Relaxed structures: amorphous SiO2/HfO2 with an oxide layer of 50% Ca and 50% Li

Each slab has the added oxide between SiO2 below and HfO2 above. Learned potentials melted, quenched and relaxed it. DFT then relaxed only its middle, for up to 12 steps.

A slab (Ca4Hf24Li4O102Si24), relaxed in r2SCAN:
158
Lattice="10.5 0 0 0 10.5 0 0 0 29" pbc="T T F"
O 8.882 0.385 5.466
O 0.942 1.291 5.559
O 3.593 0.827 5.693
O 0.524 9.231 5.688
O 6.196 0.616 5.778
O 0.556 6.672 5.92
Si 10.387 0.167 6.046
O 2.601 3.229 6.201
Si 7.65 1.052 6.311
Si 2.325 1.642 6.302
O 7.774 2.646 6.259
O 9.667 4.363 6.417
O 2.803 8.039 6.425
Si 1.197 8.036 6.541
O 5.389 7.23 6.608
Si 4.857 0.524 6.676
O 7.023 5.058 6.682
Si 8.195 3.984 7.038
O 4.294 5.002 7.013
Si 0.125 5.529 6.987
Si 5.708 5.776 7.269
Si 4.173 8.086 7.285
Si 2.924 4.26 7.416
O 4.696 9.592 7.378
O 1.544 5.079 7.647
O 10.269 0.291 7.656
O 7.701 0.554 7.864
O 2.305 1.253 7.905
O 4.858 1.587 7.934
O 9.619 6.216 8.08
O 0.794 8.129 8.138
O 8.339 3.732 8.634
O 8.791 8.791 8.56
Si 8.999 10.402 8.566
Si 3.509 1.893 8.812
O 3.242 3.494 8.821
O 3.883 7.493 8.779
Si 9.894 7.629 8.817
O 5.988 5.991 8.857
O 9.058 1.085 9.806
Si 4.761 6.536 9.789
Si 8.249 2.663 9.969
O 3.519 1.322 10.28
O 10.341 7.706 10.38
O 6.772 2.474 10.485
O 4.019 5.435 10.645
Li 2.812 4.096 10.727
O 2.05 9.616 10.683
O 7.168 9.603 10.762
O 5.437 7.502 10.863
Si 3.213 0.081 11.283
O 9.09 3.263 11.306
Si 0.834 8.673 11.314
Si 5.92 8.918 11.348
O 4.599 9.819 11.582
Ca 5.71 3.815 11.934
O 7.479 5.822 11.946
Ca 8.491 0.271 12.008
O 1.675 7.523 12.132
O 10.43 9.626 12.209
Li 9.35 5.903 12.33
O 3.112 3.599 12.469
Li 3.545 5.941 12.509
O 2.776 0.868 12.633
Si 8.993 3.106 12.984
O 6.395 8.272 12.963
Si 6.631 6.461 13.089
O 9.618 1.689 13.382
Si 3.218 2.315 13.426
O 7.429 3.084 13.525
O 5.252 5.759 13.47
O 9.714 4.374 13.693
Si 1.37 7.414 13.735
O 6.676 0.275 13.901
O 4.806 2.37 13.863
O 10.369 6.876 13.906
Ca 0.844 0.458 13.985
Si 6.004 9.37 14.208
O 2.657 6.623 14.349
O 7.632 6.508 14.442
O 4.444 9.184 14.418
O 1.543 8.844 14.482
O 2.278 2.146 14.71
Hf 6.441 2.112 15.042
Hf 9.661 5.57 15.34
Ca 3.966 4.908 15.397
O 6.859 8.794 15.515
Hf 3.151 8.378 15.71
Si 7.192 7.204 15.838
Li 3.108 1.221 16.146
O 5.676 3.521 16.326
O 5.098 0.978 16.406
O 5.909 6.487 16.449
O 8.471 4.543 16.533
O 0.71 5.787 16.53
O 7.649 1.335 16.693
O 8.558 7.249 16.676
O 2.225 9.878 16.708
O 3.283 6.62 16.943
O 4.696 8.895 17.034
O 3.112 2.92 17.356
Hf 6.358 10.111 17.418
Hf 5.051 2.426 17.857
Hf 4.954 7.229 18.067
O 8.412 9.865 18.166
Hf 1.337 6.436 18.295
O 0.275 0.875 18.467
Hf 8.712 1.378 18.48
Hf 8.439 4.615 18.503
O 0.251 8.323 18.521
O 9.919 3.152 18.552
Hf 1.628 9.833 18.576
Hf 1.554 2.68 18.652
Hf 8.716 7.876 18.669
O 5.95 0.786 18.917
O 2.849 1.023 18.928
O 7.081 3.028 18.907
O 9.838 6.063 18.871
O 2.873 8.047 18.888
O 6.362 8.595 18.852
O 2.118 4.679 18.994
O 7.089 6.218 18.976
O 4.565 2.923 19.986
O 4.59 6.322 19.987
O 4.521 9.806 20.41
O 8.113 1.065 20.528
O 8.099 8.131 20.621
O 2.113 2.808 20.693
O 8.033 4.548 20.672
Hf 3.433 4.641 20.681
O 2.074 9.796 20.733
Hf 3.665 1.058 20.782
O 2.17 6.378 20.794
Hf 3.573 8.094 20.823
Hf 6.512 2.834 21.003
Hf 6.511 6.338 21.002
Hf 6.512 9.835 21.006
O 5.622 1.085 21.628
O 5.623 4.586 21.62
O 5.621 8.085 21.629
O 10.097 2.826 21.659
O 10.096 6.331 21.662
O 10.096 9.829 21.67
Hf 9.034 1.083 22.375
Hf 9.036 4.584 22.362
Hf 9.034 8.084 22.371
O 2.674 1.081 22.548
O 2.676 4.585 22.547
Hf 1.348 2.831 22.595
Hf 1.349 6.332 22.597
O 2.678 8.084 22.559
Hf 1.349 9.829 22.601
O 7.82 2.833 22.722
O 7.818 6.328 22.718
O 7.817 9.829 22.728
O 0.308 1.084 23.444
O 0.309 4.579 23.435
O 0.307 8.078 23.442

A slab (Ca4Hf24Li4O102Si24), relaxed in r2SCAN:
158
Lattice="10.5 0 0 0 10.5 0 0 0 28" pbc="T T F"
O 8.595 2.858 5.358
O 0.786 3.398 5.534
O 10.207 0.818 5.623
O 5.875 2.416 5.68
O 2.65 5.409 5.697
O 3.262 2.797 5.833
O 3.583 8.041 5.906
O 1.741 9.798 5.899
Si 10.053 2.413 5.961
O 4.184 0.282 6.119
Si 2.167 3.931 6.238
Si 7.246 3.088 6.259
O 9.866 8.601 6.317
Si 4.482 1.883 6.364
Si 0.245 10.005 6.433
O 7.181 4.684 6.542
O 5.073 6.066 6.471
Si 3.532 6.531 6.51
O 7.477 7.368 6.508
Si 3.209 9.513 6.494
Si 6.567 6.095 7.045
Si 8.673 8.107 7.341
O 10.048 2.59 7.571
O 7.49 2.323 7.669
O 2.063 4.099 7.872
O 4.572 2.184 7.953
O 2.935 6.519 8.031
O 0.291 10.341 8.023
O 3.147 9.309 8.096
O 8.343 9.506 8.135
Si 8.811 2.454 8.591
O 8.938 7.068 8.61
O 6.499 6.269 8.666
Si 2.335 5.307 8.943
Si 9.527 10.202 9.033
O 9.08 1.167 9.527
Si 4.676 1.753 9.51
O 8.207 3.496 9.676
O 0.95 5.823 9.731
Si 7.811 6.598 9.666
Si 3.615 9.337 9.651
O 4.042 0.353 9.868
O 6.175 1.854 10.067
O 3.482 5.216 10.07
Li 0.607 8.028 10.067
O 3.698 2.751 10.346
O 4.842 8.48 10.27
O 9.877 9.374 10.323
O 2.235 9.02 10.477
O 8.792 5.669 10.585
O 7.3 7.773 10.588
Si 7.039 3.058 10.775
O 5.868 4.246 10.923
Si 4.249 4.14 10.996
Si 10.373 5.363 10.954
Li 1.669 2.575 11.362
O 0.2 3.859 11.36
Si 6.088 8.505 11.377
O 6.692 9.873 11.966
O 7.703 2.634 12.143
Si 2.077 9.439 12.085
Ca 8.929 10.346 12.115
O 1.778 0.552 12.202
O 0.029 6.331 12.268
O 3.582 4.206 12.452
O 0.702 8.761 12.628
O 5.814 7.579 12.698
O 3.365 8.932 12.814
Li 4.002 7.148 12.983
Li 5.72 0.526 13.194
Ca 9.438 3.392 13.186
O 4.435 1.781 13.332
O 10.127 1.36 13.4
Si 10.387 7.554 13.383
O 8.879 8.22 13.481
Si 3.549 3.01 13.624
Si 1.192 1.132 13.67
O 1.917 2.637 13.725
Hf 6.983 8.238 14.258
O 3.549 6.706 14.674
O 0.456 7.059 14.777
O 5.944 9.854 14.785
O 1.522 0.142 14.876
O 4.028 3.913 14.898
Ca 3.55 9.316 14.969
O 6.644 6.597 15.229
Si 3.598 5.379 15.495
O 2.258 5.065 16.411
O 7.364 1.531 16.522
Ca 5.915 3.277 16.556
O 7.367 8.718 16.609
O 4.687 1.395 16.667
O 10.106 1.848 16.73
O 4.743 5.447 16.716
O 2.096 8.781 16.678
O 10.096 8.831 16.742
O 2.08 1.854 16.841
O 10.193 5.193 16.79
Hf 0.776 7.126 16.83
O 4.764 8.683 16.851
Hf 6.146 10.486 16.931
Hf 0.924 0.07 16.994
Hf 6.062 7.123 17.079
Hf 0.894 3.461 17.198
O 7.689 3.701 17.931
Hf 8.626 1.768 18.119
Hf 8.754 8.79 18.234
Hf 3.54 1.703 18.278
Hf 8.881 5.208 18.341
O 7.622 6.81 18.27
O 2.303 6.886 18.294
Hf 3.391 8.713 18.338
Hf 3.485 5.193 18.398
O 2.307 10.476 18.499
O 7.572 10.47 18.476
O 2.246 3.604 18.64
O 10.092 0.022 18.665
O 4.787 3.464 18.667
O 10.136 7.063 18.669
O 10.102 3.462 18.786
O 4.833 6.954 18.798
O 4.855 10.449 18.753
O 3.701 1.733 20.411
O 8.951 1.739 20.405
O 3.697 5.236 20.409
O 8.946 5.238 20.406
O 3.699 8.736 20.412
O 8.949 8.73 20.408
O 0.976 1.731 20.607
O 6.228 1.733 20.598
O 0.974 5.233 20.611
O 6.224 5.233 20.599
O 0.976 8.727 20.61
O 6.226 8.733 20.6
Hf 5.11 3.482 20.89
Hf 10.362 3.482 20.893
Hf 5.11 6.983 20.888
Hf 10.36 6.98 20.898
Hf 5.11 10.483 20.893
Hf 10.363 10.48 20.892
Hf 2.447 1.73 21.996
Hf 7.697 1.733 21.988
Hf 2.448 5.23 21.997
Hf 7.694 5.232 21.99
Hf 2.448 8.729 21.999
Hf 7.695 8.731 21.991
O 1.299 3.481 22.423
O 3.741 3.482 22.362
O 6.547 3.482 22.416
O 8.989 3.485 22.361
O 1.301 6.98 22.429
O 3.744 6.983 22.365
O 6.548 6.983 22.414
O 8.989 6.982 22.37
O 1.299 10.479 22.422
O 3.741 10.485 22.368
O 6.549 10.483 22.416
O 8.989 10.485 22.359

A slab (Ca4Hf24Li4O102Si24), relaxed in r2SCAN:
158
Lattice="10.5 0 0 0 10.5 0 0 0 28" pbc="T T F"
O 2.804 2.815 5.37
O 8.186 3.61 5.351
O 5.684 2.677 5.517
O 4.209 0.537 5.58
O 9.304 6.249 5.607
O 7.726 0.898 5.735
O 0.268 4.088 5.691
O 0.856 7.983 5.792
Si 4.201 2.12 5.943
Si 7.235 2.443 6.025
Si 9.264 4.665 6.024
O 8.827 8.846 6.034
O 6.186 9.282 6.013
O 3.549 8.567 6.1
Si 1.425 3.113 6.261
Si 9.853 7.605 6.343
Si 4.667 9.713 6.401
Si 7.643 9.903 6.426
O 0.707 1.694 6.655
Si 2.077 8.446 6.776
O 1.689 9.894 7.38
O 4.124 2.274 7.548
O 7.365 2.613 7.648
O 1.978 3.761 7.646
O 8.797 4.752 7.579
Si 0.971 0.713 7.938
O 2.145 7.383 8.008
O 10.065 7.369 7.97
O 4.688 10.034 7.99
O 7.71 10.076 8.037
Si 2.926 2.761 8.515
Si 7.881 3.848 8.565
O 10.11 0.345 8.701
O 1.993 1.491 8.945
Si 0.854 7.152 8.973
Si 8.601 0.092 9.312
Si 4.857 9.622 9.55
O 9.26 3.789 9.619
O 3.494 3.615 9.732
O 0.825 5.713 9.687
O 6.76 3.729 9.77
O 4.565 8.015 9.929
O 7.916 1.368 10.023
O 1.136 8.298 10.099
O 6.282 9.483 10.288
O 3.873 0.036 10.434
O 8.929 9.502 10.453
Si 10.366 4.534 10.551
Ca 2.995 6.681 10.711
Si 7.004 2.445 10.857
O 1.089 3.459 10.898
Si 2.675 3.464 11.129
O 7.402 7.401 11.12
Si 5.842 7.963 11.141
O 5.606 1.736 11.324
Si 8.524 8.47 11.618
O 5.073 6.46 11.688
Si 0.891 8.611 11.713
Si 4.21 0.954 11.755
O 2.984 2.057 11.767
O 3.25 4.742 11.929
O 9.944 5.145 11.91
O 9.969 7.835 12.007
O 7.866 2.923 12.154
O 0.98 10.059 12.392
O 2.079 7.787 12.461
O 5.543 8.702 12.599
O 5.773 4.08 12.745
Si 4.679 5.207 12.654
O 8.043 9.073 13.049
O 3.976 0.278 13.164
Ca 1.031 1.814 13.422
Si 7.255 3.781 13.447
Ca 10.033 6.198 13.81
Li 4.525 7.518 13.784
Si 6.594 9.058 13.818
O 7.948 5.105 14.005
O 4.211 5.698 14.09
Hf 2.026 9.242 14.208
O 2.718 3.063 14.365
O 6.534 10.445 14.622
O 6.992 2.726 14.652
O 9.81 1.607 14.925
O 6.322 7.864 14.885
O 0.54 8.241 15.003
O 3.628 8.509 14.976
O 1.729 0.476 15.154
Ca 4.106 1.325 15.158
O 1.113 5.235 15.168
Hf 3.067 4.62 15.416
Li 7.396 6.295 15.394
Hf 7.99 1.109 15.458
O 4.407 3.324 16.472
Li 6.356 3.498 16.535
O 9.255 6.553 16.536
O 4.004 6.433 16.613
Hf 4.98 8.21 16.554
O 9.276 10.174 16.582
Hf 0.37 1.123 16.753
O 4.425 10.155 16.817
O 10.188 3.179 16.948
Hf 0.291 5.129 16.988
Hf 10.41 8.411 16.963
O 7.485 1.915 17.162
O 2.19 4.528 17.488
O 6.626 7.575 17.575
O 1.273 9.767 17.581
O 2.165 1.657 17.659
O 7.39 4.659 17.719
O 1.195 6.905 17.698
Hf 3.534 3.073 18.258
Hf 8.649 3.097 18.311
Hf 3.047 6.406 18.333
Hf 8.067 6.499 18.311
Hf 3.132 10.325 18.279
O 3.918 8.298 18.567
Li 8.649 10.177 18.561
O 9.743 1.359 18.738
O 9.362 8.207 18.711
O 9.696 4.935 18.816
O 4.402 1.356 18.866
O 4.303 4.867 18.889
O 3.114 3.081 20.436
O 8.364 3.089 20.439
O 3.119 6.587 20.435
O 8.367 6.585 20.441
O 3.117 10.092 20.44
O 8.368 10.086 20.44
O 0.392 3.087 20.636
O 5.642 3.084 20.633
O 0.395 6.585 20.63
O 5.645 6.587 20.637
O 0.394 10.085 20.638
O 5.647 10.086 20.631
Hf 4.528 1.335 20.924
Hf 9.78 1.335 20.924
Hf 4.531 4.835 20.919
Hf 9.778 4.836 20.924
Hf 4.532 8.337 20.921
Hf 9.781 8.335 20.924
Hf 1.866 3.084 22.023
Hf 7.113 3.084 22.024
Hf 1.867 6.584 22.019
Hf 7.117 6.585 22.027
Hf 1.866 10.085 22.025
Hf 7.116 10.085 22.023
O 3.159 1.337 22.399
O 5.966 1.335 22.45
O 8.408 1.338 22.395
O 0.72 4.838 22.449
O 3.161 4.835 22.389
O 5.968 4.835 22.448
O 8.41 4.837 22.399
O 0.72 8.333 22.45
O 3.161 8.337 22.391
O 8.411 8.335 22.397
O 0.718 1.336 22.451
O 5.969 8.339 22.451

A slab (Ca4Hf24Li4O102Si24), relaxed in r2SCAN:
158
Lattice="10.5 0 0 0 10.5 0 0 0 28" pbc="T T F"
O 7.322 1.73 5.24
O 6.641 9.567 5.32
O 9.236 10.458 5.349
O 7.495 7.1 5.506
O 0.609 8.67 5.465
O 7.77 4.581 5.558
O 1.306 0.767 5.708
Si 7.697 0.242 5.792
O 10.034 6.24 5.771
O 4.83 7.526 5.907
O 2.22 6.694 5.965
Si 0.179 10.134 6.003
Si 7.357 3.101 6.146
Si 8.454 5.959 6.148
Si 6.352 8.117 6.052
O 3.028 2.708 6.179
O 4.219 4.967 6.268
Si 0.727 7.261 6.266
Si 3.73 6.478 6.532
O 5.844 3.1 6.764
Si 1.938 1.7 6.88
Si 4.263 3.494 6.935
O 8.655 2.882 7.075
O 7.672 0.173 7.426
O 6.643 8.289 7.635
O 0.143 10.117 7.633
O 0.671 2.4 7.681
O 8.443 6.073 7.781
O 0.541 7.594 7.866
O 2.887 0.908 7.967
O 3.634 6.554 8.13
Si 9.725 2.888 8.262
Si 7.491 9.409 8.435
O 3.903 3.24 8.527
Si 0.024 8.908 8.714
O 10.012 4.357 8.897
O 8.916 8.862 8.999
Si 3.527 1.809 9.187
Si 8.79 5.445 9.224
O 9.435 1.828 9.49
O 7.518 4.473 9.638
Si 3.297 6.152 9.633
O 2.304 4.846 9.701
O 6.493 9.652 9.701
O 4.822 1.102 9.785
O 0.915 9.198 10.02
O 3.701 9.306 10.019
Li 0.549 5.682 10.321
O 9.369 6.508 10.25
O 2.55 2.267 10.43
O 4.658 5.944 10.45
Si 5.095 10.122 10.412
O 2.319 7.151 10.48
Si 2.343 8.777 10.773
Si 2.319 3.789 10.948
Li 9.048 8.346 10.871
Si 8.959 1.352 10.994
O 7.523 2.153 11.141
Si 7.264 3.747 11.075
O 8.757 10.308 11.329
O 0.854 3.992 11.604
O 5.813 3.997 11.686
Si 4.765 5.193 11.922
O 8.337 4.503 12.007
O 5.271 10.114 11.994
O 3.334 4.374 12.056
O 9.93 1.952 12.187
O 2.336 9.031 12.332
Si 0.293 3.102 12.879
Ca 7.243 10.022 13.017
O 4.905 6.231 13.098
Si 8.405 4.708 13.595
Ca 2.834 7.011 13.579
Ca 3.789 10.435 13.67
O 9.976 4.213 13.844
O 1.423 2.762 13.944
O 8.409 6.293 13.879
O 7.415 3.799 14.418
O 7.93 0.739 14.699
O 5.064 1.456 14.81
Li 5.415 7.263 14.753
O 7.035 8.411 14.784
O 3.78 8.494 14.844
Si 8.207 7.319 15.133
O 2.559 5.559 15.291
O 9.445 8.325 15.348
Hf 6.742 2.165 15.482
Hf 1.051 4.261 15.47
Li 0.481 9.171 15.89
Hf 8.24 9.911 16.241
O 7.815 6.413 16.435
O 0.074 5.884 16.567
O 2.318 3.419 16.704
O 5.015 6.753 16.729
Ca 3.692 1.664 16.837
O 10.267 3.365 16.798
O 4.966 3.596 16.82
Hf 3.658 8.525 16.82
O 9.963 10.479 16.828
O 1.961 9.576 16.958
O 4.665 10.195 16.995
O 7.052 0.814 17.105
O 7.576 3.272 17.11
Hf 3.53 5.149 17.196
Hf 8.855 4.824 17.322
O 2.592 7.033 17.665
O 7.295 8.764 17.808
Hf 6.305 6.939 18.276
O 2.096 1.418 18.413
Hf 0.842 6.606 18.428
Hf 5.959 10.277 18.447
Hf 0.709 10.408 18.401
Hf 1.007 3.079 18.459
Hf 6.104 3.54 18.463
O 2.086 4.876 18.657
O 7.375 5.244 18.681
O 5.164 1.664 18.893
O 4.854 5.165 18.881
O 0.005 8.453 18.862
O 4.912 8.458 18.885
O 10.121 1.587 19.002
O 10.033 5.01 18.954
O 0.853 3.297 20.578
O 6.101 3.302 20.571
O 0.855 6.803 20.577
O 6.102 6.799 20.569
O 0.854 10.299 20.581
O 6.103 10.299 20.571
O 3.572 3.3 20.763
O 8.827 3.301 20.771
O 3.576 6.801 20.771
O 8.825 6.803 20.765
O 3.575 10.303 20.764
O 8.828 10.3 20.771
Hf 4.692 1.552 21.05
Hf 9.944 1.551 21.063
Hf 4.689 5.05 21.052
Hf 9.94 5.053 21.056
Hf 4.692 8.552 21.05
Hf 9.944 8.55 21.062
Hf 2.106 3.299 22.161
Hf 7.353 3.3 22.157
Hf 2.106 6.8 22.161
Hf 7.353 6.8 22.156
Hf 2.11 10.3 22.162
Hf 7.356 10.299 22.157
O 0.811 1.551 22.538
O 6.06 1.553 22.524
O 0.808 5.054 22.529
O 6.056 5.051 22.528
O 0.814 8.549 22.536
O 6.06 8.551 22.525
O 3.255 1.55 22.58
O 8.501 1.55 22.584
O 3.25 5.046 22.581
O 8.498 5.053 22.58
O 8.502 8.548 22.584
O 3.256 8.553 22.58

A slab (Ca4Hf24Li4O102Si24), relaxed in r2SCAN:
158
Lattice="10.5 0 0 0 10.5 0 0 0 28" pbc="T T F"
O 2.17 0.05 5.314
O 4.675 0.869 5.339
O 9.89 1.242 5.273
O 7.197 1.579 5.516
O 4.207 8.718 5.675
O 5.341 3.475 5.794
Si 3.661 10.243 5.943
Si 0.76 0.581 5.966
Si 5.706 1.906 6.059
O 4.379 6.017 6.053
O 2.787 3.875 6.155
Si 8.631 1.666 6.266
Si 4.265 4.461 6.508
Si 4.683 7.5 6.665
O 0.191 9.733 6.673
O 0.354 4.46 6.824
O 1.183 1.843 6.891
O 8.65 3.185 6.855
O 6.298 7.531 6.927
Si 1.56 3.396 7.103
Li 1.258 6.227 7.051
O 8.454 5.859 7.23
O 8.646 0.603 7.508
Si 9.352 4.511 7.459
O 3.704 10.429 7.569
O 5.608 1.663 7.676
Si 7.62 7.162 7.814
O 8.622 8.437 7.811
Si 9.533 9.768 7.815
O 3.813 7.754 8.021
O 4.452 4.374 8.132
O 2.107 5.93 8.518
Si 4.726 0.668 8.599
O 2.054 3.38 8.648
O 9.582 4.357 9.055
Si 3.562 3.428 9.217
Si 3.088 6.93 9.211
O 10.249 9.938 9.223
O 7.018 6.878 9.317
O 3.981 1.851 9.448
O 5.619 10.243 9.555
O 4.404 6.529 10.07
O 2.205 7.857 10.239
O 10.293 6.566 10.274
Si 9.858 5.012 10.502
Si 5.886 6.91 10.521
O 3.518 4.04 10.696
O 1.683 0.27 10.751
Si 0.153 10.225 10.757
Si 0.887 7.455 11.078
O 8.434 4.824 11.186
Si 5.747 9.978 11.18
O 5.902 8.355 11.295
O 9.551 0.598 11.515
O 0.172 8.807 11.543
O 0.442 4.412 11.553
O 6.137 5.819 11.691
O 4.319 10.491 11.778
O 6.976 0.192 11.93
Si 2.732 0.438 11.99
Si 3.371 3.491 12.215
O 2.712 2.025 12.307
Si 7.477 5.207 12.401
O 1.295 6.728 12.486
Si 8.448 0.315 12.749
O 4.808 3.391 12.854
Si 1.029 5.139 12.927
O 2.498 4.504 13.114
O 7.211 3.825 13.228
O 2.303 10.141 13.299
O 7.972 6.324 13.394
O 8.807 9.502 13.603
O 8.655 1.511 13.797
Li 1.985 8.312 13.765
Li 0.354 10.081 13.953
Si 5.811 3.554 14.105
O 0.117 5.102 14.224
Ca 5.955 7.1 14.164
Ca 4.308 0.289 14.593
Ca 9.401 7.461 14.591
Ca 8.967 3.483 14.728
O 5.775 2.147 14.888
O 5.625 4.969 14.872
O 5.56 9.047 14.887
O 0.723 8.657 14.966
Li 8.579 0.193 15.234
O 7.334 7.137 16.375
O 7.43 3.612 16.544
O 7.319 0.143 16.619
O 2.081 0.182 16.629
O 10.02 0.233 16.637
O 2.058 3.546 16.714
O 10.086 3.509 16.69
O 2.063 6.998 16.693
O 4.846 7.042 16.702
O 10.043 6.97 16.727
O 4.794 0.237 16.753
O 4.888 3.597 16.933
Hf 0.921 8.829 16.91
Hf 6.062 8.889 16.857
Hf 6.127 1.897 17.03
Hf 6.059 5.332 16.975
Hf 0.935 5.315 17.083
Hf 0.922 1.831 17.171
Hf 8.703 0.085 18.208
Hf 8.716 3.614 18.222
Hf 3.487 7.091 18.215
Hf 8.671 7.122 18.182
Hf 3.467 0.09 18.264
Hf 3.459 3.584 18.293
O 7.583 8.829 18.341
O 7.583 5.381 18.372
O 2.374 8.846 18.393
O 7.61 1.883 18.452
O 2.333 5.327 18.532
O 2.329 1.825 18.595
O 4.871 8.868 18.616
O 10.102 8.869 18.595
O 4.873 1.821 18.721
O 10.124 1.842 18.712
O 10.136 5.28 18.67
O 4.862 5.389 18.696
O 3.713 0.1 20.357
O 8.963 0.097 20.351
O 3.722 3.593 20.357
O 8.973 3.587 20.352
O 3.715 7.102 20.36
O 8.967 7.097 20.353
O 1 3.594 20.545
O 6.25 3.595 20.545
O 0.991 0.098 20.551
O 6.241 0.096 20.553
O 0.993 7.096 20.552
O 6.242 7.098 20.554
Hf 5.128 1.847 20.84
Hf 10.379 1.846 20.837
Hf 5.133 5.344 20.841
Hf 10.384 5.342 20.836
Hf 5.126 8.848 20.846
Hf 10.378 8.847 20.838
Hf 2.462 0.098 21.942
Hf 7.714 0.095 21.938
Hf 2.466 3.595 21.939
Hf 7.717 3.592 21.936
Hf 2.464 7.097 21.942
Hf 7.716 7.095 21.938
O 3.757 1.847 22.314
O 9.007 1.841 22.311
O 3.76 5.346 22.31
O 9.011 5.341 22.304
O 9.007 8.847 22.308
O 3.755 8.852 22.318
O 6.566 1.848 22.366
O 1.314 1.85 22.366
O 1.32 5.344 22.365
O 6.572 5.343 22.366
O 1.315 8.847 22.365
O 6.567 8.846 22.368

A slab (Ca4Hf24Li4O102Si24), relaxed in r2SCAN:
158
Lattice="10.5 0 0 0 10.5 0 0 0 28" pbc="T T F"
O 2.688 8.373 5.172
O 5.634 8.903 5.212
O 8.114 7.74 5.269
O 8.917 5.226 5.504
O 0.233 7.231 5.494
O 9.83 2.774 5.717
O 2.514 5.866 5.842
O 7.098 3.295 5.921
Si 9.237 6.753 5.932
Si 4.132 8.754 5.874
O 1.936 1.716 5.992
Si 1.753 7.309 6.02
Si 7.04 8.724 6.016
O 4.581 2.198 6.182
Si 8.638 3.799 6.218
O 4.945 4.82 6.163
O 7.721 10.191 6.235
Si 0.407 1.832 6.544
O 3.812 10.216 6.482
O 10.269 0.332 6.588
Si 5.612 3.394 6.586
Si 3.354 1.25 6.693
Si 3.883 5.871 6.737
O 4.424 7.41 6.762
Si 8.854 0.055 7.348
O 6.888 8.104 7.538
O 9.16 6.843 7.555
O 1.863 7.658 7.639
O 8.757 3.938 7.845
O 0.353 2.418 8.082
O 8.46 1.379 8.198
O 5.71 3.415 8.19
O 3.043 1.366 8.262
O 3.432 5.638 8.292
Si 8.254 7.881 8.41
O 9.001 9.326 8.392
Si 9.342 2.672 8.676
Si 2.546 6.866 8.917
O 5.611 5.897 9.386
Si 3.023 2.284 9.613
Si 5.414 4.258 9.569
O 1.668 3.056 9.917
O 4.026 3.496 9.882
O 1.382 6.266 9.876
O 8.166 7.34 9.93
O 3.571 7.648 9.89
O 9.574 2.837 10.27
Si 5.122 7.169 10.356
O 5.807 8.564 10.53
Li 4.914 10.139 10.562
O 3.262 1.072 10.677
Si 0.53 3.011 11.038
O 6.199 3.991 10.968
O 1.345 9.659 11.106
Li 2.498 8.253 11.409
Si 0.949 6.017 11.454
Si 8.453 7.027 11.503
Si 2.031 0.481 11.629
O 10.062 6.872 11.651
O 0.584 4.455 11.757
O 5.028 6.327 11.79
O 0.968 1.719 11.943
O 7.618 5.781 12.075
Si 6.132 5.109 12.19
Li 0.139 8.87 12.305
O 2.034 6.708 12.395
O 8.191 8.238 12.555
O 3.044 0.071 12.859
O 5.584 4.624 13.595
Ca 3.634 6.388 13.964
O 0.805 9.856 13.952
O 8.258 10.354 13.957
Si 7.982 8.773 14.072
Si 2.368 10.18 14.296
O 3.121 8.846 14.83
O 6.674 8.374 14.937
O 9.768 1.983 14.969
O 9.863 4.744 15.012
Ca 4.676 3.158 15.074
O 2.899 4.723 15.148
Hf 9.855 0.049 15.163
O 2.601 1.035 15.178
O 9.145 8.358 15.206
Ca 5.096 9.904 15.437
Li 10.011 6.471 15.53
O 6.122 1.326 15.641
Si 9.982 3.381 15.726
O 0.817 3.155 16.733
O 0.721 10.37 16.792
O 0.966 6.545 16.853
O 8.641 10.413 16.917
O 8.805 3.261 17.007
O 6.221 3.536 17.02
Hf 2.295 4.99 16.972
O 3.644 6.548 16.984
Hf 7.735 8.345 16.992
Hf 7.275 1.6 17.14
O 3.472 3.065 17.124
O 8.829 6.537 17.128
Ca 2.25 8.414 17.06
Hf 2.24 1.395 17.235
O 3.538 10.328 17.196
O 6.383 6.86 17.482
O 6.183 9.579 17.496
Hf 7.419 5.064 17.666
Hf 4.816 3.239 18.648
Hf 4.717 6.585 18.633
Hf 10.296 6.657 18.56
Hf 10.058 10.215 18.579
O 5.991 1.516 18.659
Hf 10.171 3.145 18.697
O 0.778 4.845 18.742
O 0.672 8.484 18.742
Hf 4.773 10.291 18.71
O 0.814 1.45 18.769
O 8.616 8.546 18.9
O 3.472 4.928 19.013
O 3.486 1.481 19.122
O 8.75 1.483 19.063
O 6.002 4.937 19.077
O 8.743 4.86 19.138
O 3.855 8.418 19.087
O 4.653 3.2 20.754
O 9.904 3.193 20.757
O 4.659 6.693 20.754
O 9.908 6.695 20.754
O 4.658 10.191 20.757
O 9.907 10.192 20.756
O 2.134 6.696 20.946
O 7.381 10.193 20.948
O 2.128 3.193 20.952
O 7.378 3.194 20.951
O 7.383 6.695 20.953
O 2.131 10.194 20.952
Hf 3.244 1.444 21.241
Hf 8.495 1.444 21.24
Hf 3.247 4.945 21.238
Hf 8.495 4.944 21.24
Hf 3.25 8.445 21.24
Hf 8.499 8.444 21.241
Hf 0.658 3.193 22.34
Hf 5.907 3.194 22.338
Hf 0.665 6.694 22.336
Hf 5.912 6.694 22.34
Hf 0.662 10.192 22.34
Hf 5.915 10.192 22.338
O 4.618 1.45 22.709
O 9.867 1.445 22.713
O 4.615 4.947 22.715
O 9.868 4.947 22.711
O 4.623 8.443 22.714
O 9.874 8.445 22.714
O 1.808 1.443 22.767
O 7.058 1.442 22.763
O 1.808 4.944 22.761
O 7.057 4.943 22.764
O 1.815 8.442 22.763
O 7.064 8.445 22.766
